Relaxed structures from a DFT study of the bcc Mo(110) / 4 atomic planes of bcc W(110) / bcc Mo(110) junction

They can include metastable forms and reference structures, such as a clean host or a free molecule. Learned potentials proposed many of the starting structures, and made any amorphous part.

The stack (Mo40W16), relaxed in r2SCAN under constraints:
56
Lattice="5.4678 0 0 -1.8226 5.1551 0 0 0 42" pbc="T T F"
Mo 0.911 1.289 6.5
Mo 3.645 1.289 6.5
Mo 0 3.866 6.5
Mo 2.734 3.866 6.5
Mo 0 0 8.724
Mo 2.734 0 8.724
Mo -0.911 2.578 8.724
Mo 1.823 2.578 8.724
Mo 0.911 1.289 10.952
Mo 3.645 1.289 10.952
Mo 0 3.866 10.952
Mo 2.734 3.866 10.952
Mo 0 0 13.179
Mo 2.734 0 13.179
Mo -0.911 2.578 13.179
Mo 1.823 2.578 13.179
Mo 0.911 1.289 15.408
Mo 3.645 1.289 15.408
Mo 0 3.866 15.408
Mo 2.734 3.866 15.408
W 0 0 17.646
W 2.734 0 17.646
W -0.911 2.578 17.646
W 1.823 2.578 17.646
W 0.911 1.289 19.891
W 3.645 1.289 19.891
W 0 3.866 19.891
W 2.734 3.866 19.891
W 0 0 22.139
W 2.734 0 22.139
W -0.911 2.578 22.139
W 1.823 2.577 22.139
W 0.911 1.289 24.385
W 3.645 1.289 24.385
W 0 3.866 24.385
W 2.734 3.866 24.385
Mo 0 0 26.622
Mo 2.734 0 26.622
Mo -0.911 2.578 26.622
Mo 1.823 2.578 26.622
Mo 0.911 1.289 28.852
Mo 3.645 1.289 28.852
Mo 0 3.866 28.852
Mo 2.734 3.866 28.852
Mo 0 0 31.078
Mo 2.733 0 31.078
Mo -0.912 2.578 31.078
Mo 1.822 2.578 31.078
Mo 0.911 1.289 33.307
Mo 3.645 1.289 33.307
Mo 0 3.867 33.307
Mo 2.733 3.867 33.307
Mo 0 0 35.531
Mo 2.733 0 35.531
Mo -0.912 2.578 35.531
Mo 1.822 2.578 35.531

One of the parted halves (Mo20W16), relaxed in r2SCAN with the first 8 atoms held:
36
Lattice="5.4678 0 0 -1.8226 5.1551 0 0 0 42" pbc="T T F"
Mo 0.911 1.289 6.5
Mo 3.645 1.289 6.5
Mo 0 3.866 6.5
Mo 2.734 3.866 6.5
Mo 0 0 8.724
Mo 2.734 0 8.724
Mo -0.911 2.578 8.724
Mo 1.823 2.578 8.724
Mo 0.912 1.29 10.953
Mo 3.645 1.29 10.953
Mo 0 3.868 10.953
Mo 2.734 3.868 10.953
Mo 0 0.003 13.179
Mo 2.734 0.003 13.179
Mo -0.911 2.58 13.179
Mo 1.823 2.58 13.179
Mo 0.912 1.292 15.406
Mo 3.646 1.292 15.406
Mo 0.001 3.87 15.406
Mo 2.735 3.87 15.406
W 0.001 0.005 17.644
W 2.735 0.005 17.644
W -0.91 2.582 17.644
W 1.824 2.582 17.644
W 0.912 1.294 19.888
W 3.646 1.294 19.888
W 0.001 3.872 19.888
W 2.735 3.872 19.888
W 0.001 0.006 22.144
W 2.735 0.006 22.144
W -0.91 2.583 22.144
W 1.824 2.583 22.144
W 0.912 1.295 24.313
W 3.646 1.295 24.313
W 0.001 3.873 24.313
W 2.735 3.872 24.313

One of the parted halves (Mo20), relaxed in r2SCAN with the first 8 atoms held:
20
Lattice="5.4678 0 0 -1.8226 5.1551 0 0 0 42" pbc="T T F"
Mo 0.911 1.289 33.307
Mo 3.645 1.289 33.307
Mo 0 3.867 33.307
Mo 2.733 3.867 33.307
Mo 0 0 35.531
Mo 2.733 0 35.531
Mo -0.912 2.578 35.531
Mo 1.822 2.578 35.531
Mo 0 0.001 26.73
Mo 2.734 0.001 26.73
Mo -0.912 2.579 26.73
Mo 1.823 2.579 26.729
Mo 0.911 1.29 28.843
Mo 3.646 1.29 28.842
Mo 0 3.868 28.842
Mo 2.734 3.868 28.843
Mo 0 0.001 31.082
Mo 2.734 0.001 31.081
Mo -0.912 2.578 31.081
Mo 1.823 2.579 31.081
